Relaxed surfaces of KSiB3 (R-3m)

Miller indices refer to the conventional cell with roughly a = 5.2 Å, c = 16.7 Å. A slab's termination, or an adsorbate's site, needn't be the most stable one. Unless it was free, the lattice is the bulk crystal's, which may come from another functional.

A (0001) slab (18 B, 6 K and 6 Si atoms), relaxed in r2SCAN+rVV10:
30
Lattice="5.1517 0 0 -2.5758 4.4615 0 0 0 30.7392" pbc="T T F"
K 0 0 7.345
Si 2.576 1.487 8.471
B -0.882 2.465 9.064
B 0.882 2.465 9.064
B 0 3.993 9.064
B 0 1.946 10.489
B -0.891 3.489 10.489
B 0.891 3.489 10.489
Si 0 0 11.285
K 2.576 1.487 11.83
K 0 2.974 13.347
Si 0 0 13.861
B 1.687 0.974 14.665
B 3.464 0.974 14.665
B 2.576 2.513 14.665
B 2.576 0.461 16.074
B 1.687 2 16.074
B 3.464 2 16.074
Si 0 2.974 16.878
K 0 0 17.392
K 2.576 1.487 18.909
Si 0 2.974 19.454
B 0 1.029 20.25
B -1.685 3.947 20.25
B 1.685 3.947 20.25
B 0.882 0.509 21.675
B 4.27 0.509 21.675
B 2.576 3.443 21.675
Si 2.576 1.487 22.268
K 0 2.974 23.394
